Relaxed structures from a DFT study of Bi on Al's site in Al (Fm-3m)

They can include metastable forms and reference structures, such as a clean host or a free molecule. Learned potentials proposed many of the starting structures, and made any amorphous part.

A periodic cell (Al215Bi), relaxed in r2SCAN:
216
Lattice="0 11.9864 11.9864 11.9864 0 11.9864 11.9864 11.9864 0" pbc="T T T"
Bi 0 0 0
Al 2.095 2.095 0
Al 4.025 4.025 0
Al 5.993 5.993 0
Al 7.962 7.962 0
Al 9.892 9.892 0
Al 4.019 2.013 2.013
Al 2.013 4.019 2.013
Al 6.001 3.999 2.001
Al 3.999 6.001 2.001
Al 7.988 5.985 2.001
Al 5.985 7.988 2.001
Al 9.973 7.967 2.013
Al 7.967 9.973 2.013
Al 2.095 0 2.095
Al 0 2.095 2.095
Al 11.986 9.892 2.095
Al 9.892 11.986 2.095
Al 4.025 0 4.025
Al 2.013 2.013 4.019
Al 6.001 2.001 3.999
Al 0 4.025 4.025
Al 4.003 4.003 4.003
Al 2.001 6.001 3.999
Al 5.993 5.993 3.997
Al 9.986 5.985 3.999
Al 7.984 7.984 4.003
Al 11.986 7.962 4.025
Al 5.985 9.986 3.999
Al 9.973 9.973 4.019
Al 7.962 11.986 4.025
Al 11.986 11.986 3.986
Al 5.993 0 5.993
Al 3.999 2.001 6.001
Al 7.988 2.001 5.985
Al 2.001 3.999 6.001
Al 5.993 3.997 5.993
Al 9.986 3.999 5.985
Al 0 5.993 5.993
Al 3.997 5.993 5.993
Al 7.99 5.993 5.993
Al 11.986 5.993 5.993
Al 2.001 7.988 5.985
Al 5.993 7.99 5.993
Al 9.986 7.988 6.001
Al 13.987 7.988 6.001
Al 3.999 9.986 5.985
Al 7.988 9.986 6.001
Al 11.986 9.989 5.995
Al 15.985 9.986 6.001
Al 5.993 11.986 5.993
Al 9.989 11.986 5.995
Al 13.984 11.986 5.995
Al 7.988 13.987 6.001
Al 11.986 13.984 5.995
Al 9.986 15.985 6.001
Al 7.962 0 7.962
Al 5.985 2.001 7.988
Al 9.973 2.013 7.967
Al 7.984 4.003 7.984
Al 11.986 4.025 7.962
Al 2.001 5.985 7.988
Al 5.993 5.993 7.99
Al 9.986 6.001 7.988
Al 13.987 6.001 7.988
Al 0 7.962 7.962
Al 4.003 7.984 7.984
Al 7.992 7.992 7.992
Al 11.986 7.993 7.993
Al 15.981 7.992 7.992
Al 2.013 9.973 7.967
Al 6.001 9.986 7.988
Al 9.99 9.99 7.993
Al 13.983 9.99 7.993
Al 17.972 9.986 7.988
Al 4.025 11.986 7.962
Al 7.993 11.986 7.993
Al 11.986 11.986 7.991
Al 15.98 11.986 7.993
Al 6.001 13.987 7.988
Al 9.99 13.983 7.993
Al 13.983 13.983 7.993
Al 7.992 15.981 7.992
Al 11.986 15.98 7.993
Al 15.981 15.981 7.992
Al 9.986 17.972 7.988
Al 9.892 0 9.892
Al 11.986 2.095 9.892
Al 0 9.892 9.892
Al 2.095 11.986 9.892
Al 7.967 2.013 9.973
Al 5.985 3.999 9.986
Al 9.973 4.019 9.973
Al 3.999 5.985 9.986
Al 7.988 6.001 9.986
Al 11.986 5.995 9.989
Al 15.985 6.001 9.986
Al 2.013 7.967 9.973
Al 6.001 7.988 9.986
Al 9.99 7.993 9.99
Al 13.983 7.993 9.99
Al 17.972 7.988 9.986
Al 4.019 9.973 9.973
Al 7.993 9.99 9.99
Al 11.986 9.99 9.99
Al 15.979 9.99 9.99
Al 5.995 11.986 9.989
Al 9.99 11.986 9.99
Al 13.983 11.986 9.99
Al 17.978 11.986 9.989
Al 7.993 13.983 9.99
Al 11.986 13.983 9.99
Al 15.979 13.983 9.99
Al 6.001 15.985 9.986
Al 9.99 15.979 9.99
Al 13.983 15.979 9.99
Al 7.988 17.972 9.986
Al 11.986 17.978 9.989
Al 9.892 2.095 11.986
Al 7.962 4.025 11.986
Al 11.986 3.986 11.986
Al 5.993 5.993 11.986
Al 9.989 5.995 11.986
Al 13.984 5.995 11.986
Al 4.025 7.962 11.986
Al 7.993 7.993 11.986
Al 11.986 7.991 11.986
Al 15.98 7.993 11.986
Al 2.095 9.892 11.986
Al 5.995 9.989 11.986
Al 9.99 9.99 11.986
Al 13.983 9.99 11.986
Al 17.978 9.989 11.986
Al 3.986 11.986 11.986
Al 7.991 11.986 11.986
Al 11.986 11.986 11.986
Al 15.982 11.986 11.986
Al 19.987 11.986 11.986
Al 5.995 13.984 11.986
Al 9.99 13.983 11.986
Al 13.983 13.983 11.986
Al 17.978 13.984 11.986
Al 7.993 15.98 11.986
Al 11.986 15.982 11.986
Al 15.98 15.98 11.986
Al 9.989 17.978 11.986
Al 13.984 17.978 11.986
Al 11.986 19.987 11.986
Al 7.988 6.001 13.987
Al 11.986 5.995 13.984
Al 6.001 7.988 13.987
Al 9.99 7.993 13.983
Al 13.983 7.993 13.983
Al 7.993 9.99 13.983
Al 11.986 9.99 13.983
Al 15.979 9.99 13.983
Al 5.995 11.986 13.984
Al 9.99 11.986 13.983
Al 13.983 11.986 13.983
Al 17.978 11.986 13.984
Al 7.993 13.983 13.983
Al 11.986 13.983 13.983
Al 15.979 13.983 13.983
Al 19.954 14 14
Al 9.99 15.979 13.983
Al 13.983 15.979 13.983
Al 17.972 15.985 13.987
Al 21.96 16.006 14
Al 11.986 17.978 13.984
Al 15.985 17.972 13.987
Al 14 19.954 14
Al 16.006 21.96 14
Al 9.986 6.001 15.985
Al 7.992 7.992 15.981
Al 11.986 7.993 15.98
Al 15.981 7.992 15.981
Al 6.001 9.986 15.985
Al 9.99 9.99 15.979
Al 13.983 9.99 15.979
Al 7.993 11.986 15.98
Al 11.986 11.986 15.982
Al 15.98 11.986 15.98
Al 9.99 13.983 15.979
Al 13.983 13.983 15.979
Al 17.972 13.987 15.985
Al 21.96 14 16.006
Al 7.992 15.981 15.981
Al 11.986 15.98 15.98
Al 15.981 15.981 15.981
Al 19.97 15.989 15.989
Al 13.987 17.972 15.985
Al 17.98 17.98 15.983
Al 15.989 19.97 15.989
Al 14 21.96 16.006
Al 9.986 7.988 17.972
Al 7.988 9.986 17.972
Al 11.986 9.989 17.978
Al 9.989 11.986 17.978
Al 13.984 11.986 17.978
Al 11.986 13.984 17.978
Al 15.985 13.987 17.972
Al 13.987 15.985 17.972
Al 17.98 15.983 17.98
Al 15.983 17.98 17.98
Al 19.976 17.98 17.98
Al 17.98 19.976 17.98
Al 11.986 11.986 19.987
Al 14 14 19.954
Al 15.989 15.989 19.97
Al 17.98 17.98 19.976
Al 19.97 19.97 19.97
Al 21.96 21.96 19.954
Al 16.006 14 21.96
Al 14 16.006 21.96
Al 21.96 19.954 21.96
Al 19.954 21.96 21.96
